Relaxed structures from a DFT study of N2O adsorbed on bare Pt(111)

They can include metastable forms and reference structures, such as a clean host or a free molecule. Learned potentials proposed many of the starting structures, and made any amorphous part.

A slab (N2OPt64), relaxed in r2SCAN+rVV10 with the first 32 atoms held:
67
Lattice="11.1024 0 0 -5.5512 9.615 0 0 0 24" pbc="T T F"
Pt 0 1.603 5
Pt 2.776 1.603 5
Pt 5.551 1.603 5
Pt 8.327 1.603 5
Pt -1.388 4.006 5
Pt 1.388 4.006 5
Pt 4.163 4.006 5
Pt 6.939 4.006 5
Pt -2.776 6.41 5
Pt 0 6.41 5
Pt 2.776 6.41 5
Pt 5.551 6.41 5
Pt -4.163 8.814 5
Pt -1.388 8.814 5
Pt 1.388 8.814 5
Pt 4.163 8.814 5
Pt 1.388 0.801 7.266
Pt 4.163 0.801 7.266
Pt 6.939 0.801 7.266
Pt 9.715 0.801 7.266
Pt 0 3.205 7.266
Pt 2.776 3.205 7.266
Pt 5.551 3.205 7.266
Pt 8.327 3.205 7.266
Pt -1.388 5.609 7.266
Pt 1.388 5.609 7.266
Pt 4.163 5.609 7.266
Pt 6.939 5.609 7.266
Pt -2.776 8.012 7.266
Pt 0 8.012 7.266
Pt 2.776 8.012 7.266
Pt 5.551 8.012 7.266
Pt 0 0 9.51
Pt 2.775 -0.001 9.508
Pt 5.552 0 9.509
Pt 8.328 0 9.508
Pt -1.387 2.403 9.508
Pt 1.388 2.403 9.508
Pt 4.164 2.403 9.509
Pt 6.94 2.403 9.509
Pt -2.776 4.807 9.509
Pt 0.001 4.809 9.511
Pt 2.776 4.807 9.51
Pt 5.552 4.807 9.51
Pt -4.164 7.212 9.507
Pt -1.386 7.21 9.513
Pt 1.388 7.211 9.51
Pt 4.164 7.212 9.508
Pt 0 1.602 11.79
Pt 2.776 1.601 11.79
Pt 5.552 1.603 11.79
Pt 8.328 1.602 11.79
Pt -1.389 4.003 11.788
Pt 1.391 4.002 11.789
Pt 4.165 4.004 11.79
Pt 6.939 4.004 11.791
Pt -2.784 6.408 11.783
Pt 0.009 6.409 11.797
Pt 2.782 6.409 11.788
Pt 5.551 6.409 11.79
Pt -4.163 8.814 11.79
Pt -1.388 8.817 11.788
Pt 1.39 8.817 11.788
Pt 4.164 8.814 11.79
N -0.139 6.421 14.649
N -1.242 6.416 14.888
O -2.401 6.412 15.095

A slab (N2OPt64), relaxed in r2SCAN+rVV10 with the first 32 atoms held:
67
Lattice="11.1024 0 0 -5.5512 9.615 0 0 0 24" pbc="T T F"
Pt 0 1.603 5
Pt 2.776 1.603 5
Pt 5.551 1.603 5
Pt 8.327 1.603 5
Pt -1.388 4.006 5
Pt 1.388 4.006 5
Pt 4.163 4.006 5
Pt 6.939 4.006 5
Pt -2.776 6.41 5
Pt 0 6.41 5
Pt 2.776 6.41 5
Pt 5.551 6.41 5
Pt -4.163 8.814 5
Pt -1.388 8.814 5
Pt 1.388 8.814 5
Pt 4.163 8.814 5
Pt 1.388 0.801 7.266
Pt 4.163 0.801 7.266
Pt 6.939 0.801 7.266
Pt 9.715 0.801 7.266
Pt 0 3.205 7.266
Pt 2.776 3.205 7.266
Pt 5.551 3.205 7.266
Pt 8.327 3.205 7.266
Pt -1.388 5.609 7.266
Pt 1.388 5.609 7.266
Pt 4.163 5.609 7.266
Pt 6.939 5.609 7.266
Pt -2.776 8.012 7.266
Pt 0 8.012 7.266
Pt 2.776 8.012 7.266
Pt 5.551 8.012 7.266
Pt 0 -0.001 9.51
Pt 5.552 0.001 9.508
Pt -1.385 2.403 9.505
Pt 1.386 2.402 9.505
Pt 4.163 2.402 9.509
Pt 6.941 2.403 9.509
Pt 0 4.815 9.52
Pt 2.778 4.806 9.509
Pt 5.552 4.808 9.509
Pt 8.326 4.806 9.509
Pt -4.163 7.213 9.505
Pt -1.381 7.207 9.521
Pt 1.381 7.207 9.521
Pt 4.163 7.213 9.505
Pt -2.778 9.613 9.504
Pt 2.778 9.613 9.505
Pt 0.001 1.6 11.79
Pt 2.776 1.601 11.79
Pt 5.553 1.605 11.792
Pt 8.329 1.601 11.79
Pt -1.396 3.994 11.785
Pt 1.398 3.993 11.783
Pt 4.168 4.003 11.791
Pt 6.937 4.003 11.792
Pt -2.79 6.407 11.784
Pt 0.004 6.406 11.837
Pt 2.791 6.407 11.784
Pt 5.553 6.41 11.79
Pt -4.162 8.813 11.791
Pt -1.393 8.829 11.782
Pt 1.394 8.826 11.785
Pt 4.165 8.813 11.79
N -0.063 6.463 14.237
N -0.81 7.078 14.826
O -1.597 7.727 15.408

A slab (N2OPt64), relaxed in r2SCAN+rVV10 with the first 32 atoms held:
67
Lattice="11.1024 0 0 -5.5512 9.615 0 0 0 24" pbc="T T F"
Pt 0 1.603 5
Pt 2.776 1.603 5
Pt 5.551 1.603 5
Pt 8.327 1.603 5
Pt -1.388 4.006 5
Pt 1.388 4.006 5
Pt 4.163 4.006 5
Pt 6.939 4.006 5
Pt -2.776 6.41 5
Pt 0 6.41 5
Pt 2.776 6.41 5
Pt 5.551 6.41 5
Pt -4.163 8.814 5
Pt -1.388 8.814 5
Pt 1.388 8.814 5
Pt 4.163 8.814 5
Pt 1.388 0.801 7.266
Pt 4.163 0.801 7.266
Pt 6.939 0.801 7.266
Pt 9.715 0.801 7.266
Pt 0 3.205 7.266
Pt 2.776 3.205 7.266
Pt 5.551 3.205 7.266
Pt 8.327 3.205 7.266
Pt -1.388 5.609 7.266
Pt 1.388 5.609 7.266
Pt 4.163 5.609 7.266
Pt 6.939 5.609 7.266
Pt -2.776 8.012 7.266
Pt 0 8.012 7.266
Pt 2.776 8.012 7.266
Pt 5.551 8.012 7.266
Pt 2.801 0.003 9.521
Pt 11.099 0 9.485
Pt 1.38 2.399 9.501
Pt 4.163 2.406 9.492
Pt 6.945 2.405 9.502
Pt 9.713 2.401 9.485
Pt -2.777 4.822 9.529
Pt 0.016 4.828 9.52
Pt 2.778 4.806 9.492
Pt 5.546 4.804 9.499
Pt -4.151 7.202 9.529
Pt -1.39 7.21 9.529
Pt 4.168 7.215 9.503
Pt 2.747 9.598 9.544
Pt 1.381 7.223 9.56
Pt 0.007 9.602 9.56
Pt -0.001 1.601 11.793
Pt 2.761 1.629 11.787
Pt 5.533 1.649 11.772
Pt 8.343 1.637 11.78
Pt -1.386 3.958 11.779
Pt 1.404 3.979 11.786
Pt 4.164 4.006 11.793
Pt 6.925 4 11.791
Pt 2.808 6.37 11.773
Pt 5.539 6.4 11.791
Pt -4.204 8.838 11.779
Pt 4.202 8.809 11.78
Pt 0.024 6.308 11.866
Pt -2.843 6.37 11.914
Pt 1.422 8.833 11.914
Pt -1.464 8.884 11.866
O -1.36 7.227 13.028
N 1.371 8.803 13.872
N 1.342 8.787 14.975

A slab (N2OPt64), relaxed in rev-vdW-DF2 with the first 32 atoms held:
67
Lattice="11.1835 0 0 -5.5917 9.6852 0 0 0 24.1752" pbc="T T F"
Pt 0 1.615 5.037
Pt 2.796 1.615 5.037
Pt 5.591 1.615 5.037
Pt 8.388 1.615 5.037
Pt -1.398 4.035 5.037
Pt 1.398 4.035 5.037
Pt 4.193 4.035 5.037
Pt 6.99 4.035 5.037
Pt -2.796 6.457 5.037
Pt 0 6.457 5.037
Pt 2.796 6.457 5.037
Pt 5.592 6.457 5.037
Pt -4.193 8.878 5.037
Pt -1.398 8.878 5.037
Pt 1.398 8.878 5.037
Pt 4.193 8.878 5.037
Pt 1.398 0.807 7.319
Pt 4.193 0.807 7.319
Pt 6.99 0.807 7.319
Pt 9.786 0.807 7.319
Pt 0 3.228 7.319
Pt 2.796 3.228 7.319
Pt 5.592 3.228 7.319
Pt 8.388 3.228 7.319
Pt -1.398 5.65 7.319
Pt 1.398 5.65 7.319
Pt 4.193 5.65 7.319
Pt 6.99 5.65 7.319
Pt -2.796 8.07 7.319
Pt 0 8.07 7.319
Pt 2.796 8.07 7.319
Pt 5.592 8.07 7.319
Pt 0.001 0 9.579
Pt 2.796 -0.001 9.577
Pt 5.592 0 9.578
Pt 8.389 -0.001 9.577
Pt -1.397 2.421 9.577
Pt 1.398 2.421 9.577
Pt 4.194 2.42 9.578
Pt 6.99 2.421 9.578
Pt -2.796 4.842 9.577
Pt 0.001 4.844 9.581
Pt 2.797 4.842 9.578
Pt 5.592 4.842 9.578
Pt -4.194 7.265 9.576
Pt -1.395 7.263 9.581
Pt 1.397 7.263 9.58
Pt 4.194 7.264 9.577
Pt 0.001 1.614 11.873
Pt 2.797 1.613 11.873
Pt 5.593 1.614 11.873
Pt 8.389 1.614 11.873
Pt -1.4 4.032 11.871
Pt 1.401 4.032 11.871
Pt 4.196 4.034 11.873
Pt 6.99 4.034 11.874
Pt -2.802 6.455 11.867
Pt 0.006 6.456 11.884
Pt 2.802 6.455 11.87
Pt 5.593 6.456 11.873
Pt -4.192 8.877 11.873
Pt -1.398 8.881 11.871
Pt 1.4 8.881 11.871
Pt 4.195 8.878 11.873
N -0.086 6.459 14.76
N -1.166 6.465 15.122
O -2.302 6.472 15.463

A slab (N2OPt64), relaxed in vdW-DF2 with the first 32 atoms held:
67
Lattice="11.6431 0 0 -5.8215 10.0832 0 0 0 25.1688" pbc="T T F"
Pt 0 1.681 5.244
Pt 2.911 1.681 5.244
Pt 5.821 1.681 5.244
Pt 8.732 1.681 5.244
Pt -1.456 4.201 5.244
Pt 1.456 4.201 5.244
Pt 4.366 4.201 5.244
Pt 7.277 4.201 5.244
Pt -2.911 6.722 5.244
Pt 0 6.722 5.244
Pt 2.911 6.722 5.244
Pt 5.821 6.722 5.244
Pt -4.366 9.243 5.244
Pt -1.456 9.243 5.244
Pt 1.456 9.243 5.244
Pt 4.366 9.243 5.244
Pt 1.456 0.84 7.62
Pt 4.366 0.84 7.62
Pt 7.277 0.84 7.62
Pt 10.188 0.84 7.62
Pt 0 3.361 7.62
Pt 2.911 3.361 7.62
Pt 5.821 3.361 7.62
Pt 8.732 3.361 7.62
Pt -1.456 5.882 7.62
Pt 1.456 5.882 7.62
Pt 4.366 5.882 7.62
Pt 7.277 5.882 7.62
Pt -2.911 8.402 7.62
Pt 0 8.402 7.62
Pt 2.911 8.402 7.62
Pt 5.821 8.402 7.62
Pt 0 0 9.972
Pt 2.91 -0.001 9.971
Pt 5.822 -0.001 9.971
Pt 8.732 0 9.972
Pt -1.456 2.519 9.97
Pt 1.455 2.52 9.971
Pt 4.366 2.519 9.972
Pt 7.277 2.52 9.971
Pt -2.911 5.04 9.97
Pt 0 5.04 9.97
Pt 2.911 5.041 9.972
Pt 5.821 5.041 9.972
Pt -1.456 7.562 9.972
Pt 1.457 7.563 9.969
Pt 4.366 7.562 9.972
Pt 7.275 7.563 9.97
Pt -0.001 1.679 12.371
Pt 2.91 1.678 12.371
Pt 5.821 1.678 12.371
Pt 8.732 1.679 12.371
Pt -1.456 4.198 12.369
Pt 1.456 4.198 12.371
Pt 4.366 4.198 12.371
Pt 7.276 4.198 12.371
Pt -2.918 6.719 12.363
Pt 0.006 6.719 12.364
Pt 2.912 6.72 12.37
Pt 5.819 6.72 12.37
Pt -4.367 9.242 12.37
Pt -1.456 9.243 12.369
Pt 1.455 9.242 12.371
Pt 4.366 9.242 12.371
O -2.633 6.723 15.725
N -1.433 6.731 15.787
N -0.298 6.738 15.818

A slab (N2OPt64), relaxed in rev-vdW-DF2 with the first 32 atoms held:
67
Lattice="11.1835 0 0 -5.5917 9.6852 0 0 0 24.1752" pbc="T T F"
Pt 0 1.615 5.037
Pt 2.796 1.615 5.037
Pt 5.591 1.615 5.037
Pt 8.388 1.615 5.037
Pt -1.398 4.035 5.037
Pt 1.398 4.035 5.037
Pt 4.193 4.035 5.037
Pt 6.99 4.035 5.037
Pt -2.796 6.457 5.037
Pt 0 6.457 5.037
Pt 2.796 6.457 5.037
Pt 5.592 6.457 5.037
Pt -4.193 8.878 5.037
Pt -1.398 8.878 5.037
Pt 1.398 8.878 5.037
Pt 4.193 8.878 5.037
Pt 1.398 0.807 7.319
Pt 4.193 0.807 7.319
Pt 6.99 0.807 7.319
Pt 9.786 0.807 7.319
Pt 0 3.228 7.319
Pt 2.796 3.228 7.319
Pt 5.592 3.228 7.319
Pt 8.388 3.228 7.319
Pt -1.398 5.65 7.319
Pt 1.398 5.65 7.319
Pt 4.193 5.65 7.319
Pt 6.99 5.65 7.319
Pt -2.796 8.07 7.319
Pt 0 8.07 7.319
Pt 2.796 8.07 7.319
Pt 5.592 8.07 7.319
Pt 2.819 0.002 9.588
Pt 11.179 0 9.554
Pt 1.392 2.417 9.57
Pt 4.193 2.422 9.561
Pt 6.994 2.422 9.571
Pt 9.784 2.417 9.554
Pt 2.797 4.841 9.561
Pt 5.587 4.84 9.568
Pt -2.797 4.856 9.596
Pt 0.014 4.861 9.588
Pt -4.182 7.256 9.596
Pt -1.4 7.262 9.598
Pt 1.39 7.277 9.628
Pt 4.197 7.266 9.571
Pt 0.008 9.671 9.627
Pt 2.768 9.668 9.613
Pt -0.001 1.613 11.874
Pt 2.782 1.639 11.869
Pt 8.402 1.649 11.861
Pt 5.574 1.66 11.855
Pt -1.396 3.988 11.86
Pt 1.413 4.01 11.869
Pt 4.193 4.034 11.874
Pt 6.975 4.029 11.872
Pt 0.028 6.358 11.946
Pt 2.827 6.417 11.855
Pt 5.579 6.446 11.873
Pt -4.233 8.902 11.86
Pt 4.232 8.873 11.861
Pt -1.469 8.951 11.946
Pt -2.867 6.415 11.988
Pt 1.433 8.898 12.003
O -1.375 7.277 13.115
N 1.391 8.874 13.972
N 1.37 8.861 15.084

A slab (N2OPt64), relaxed in vdW-DF2 with the first 32 atoms held:
67
Lattice="11.6431 0 0 -5.8215 10.0832 0 0 0 25.1688" pbc="T T F"
Pt 0 1.681 5.244
Pt 2.911 1.681 5.244
Pt 5.821 1.681 5.244
Pt 8.732 1.681 5.244
Pt -1.456 4.201 5.244
Pt 1.456 4.201 5.244
Pt 4.366 4.201 5.244
Pt 7.277 4.201 5.244
Pt -2.911 6.722 5.244
Pt 0 6.722 5.244
Pt 2.911 6.722 5.244
Pt 5.821 6.722 5.244
Pt -4.366 9.243 5.244
Pt -1.456 9.243 5.244
Pt 1.456 9.243 5.244
Pt 4.366 9.243 5.244
Pt 1.456 0.84 7.62
Pt 4.366 0.84 7.62
Pt 7.277 0.84 7.62
Pt 10.188 0.84 7.62
Pt 0 3.361 7.62
Pt 2.911 3.361 7.62
Pt 5.821 3.361 7.62
Pt 8.732 3.361 7.62
Pt -1.456 5.882 7.62
Pt 1.456 5.882 7.62
Pt 4.366 5.882 7.62
Pt 7.277 5.882 7.62
Pt -2.911 8.402 7.62
Pt 0 8.402 7.62
Pt 2.911 8.402 7.62
Pt 5.821 8.402 7.62
Pt 4.359 2.511 9.94
Pt 10.178 2.518 9.942
Pt 2.899 5.04 9.94
Pt 5.814 5.037 9.948
Pt 5.814 10.075 9.942
Pt 1.44 2.511 9.96
Pt 7.272 2.517 9.958
Pt -2.908 5.07 10.001
Pt -0.002 5.073 9.981
Pt -4.34 7.55 10.001
Pt -1.463 7.557 10.023
Pt 1.421 7.578 10.041
Pt 4.361 7.56 9.958
Pt -0.003 10.045 10.04
Pt -2.885 10.065 9.981
Pt 2.863 10.055 10.015
Pt 5.769 1.727 12.341
Pt 8.728 1.722 12.345
Pt 2.926 6.652 12.341
Pt 4.401 9.218 12.345
Pt -0.021 1.668 12.366
Pt 2.874 1.699 12.352
Pt -1.478 4.143 12.362
Pt 1.454 4.159 12.352
Pt 4.337 4.184 12.359
Pt 7.224 4.181 12.363
Pt 5.779 6.685 12.363
Pt -4.428 9.251 12.362
Pt 0.075 6.54 12.533
Pt 1.482 9.258 12.509
Pt -1.575 9.398 12.533
Pt -3.104 6.61 12.633
O -1.45 7.565 13.481
N 1.455 9.242 14.593
N 1.447 9.238 15.702
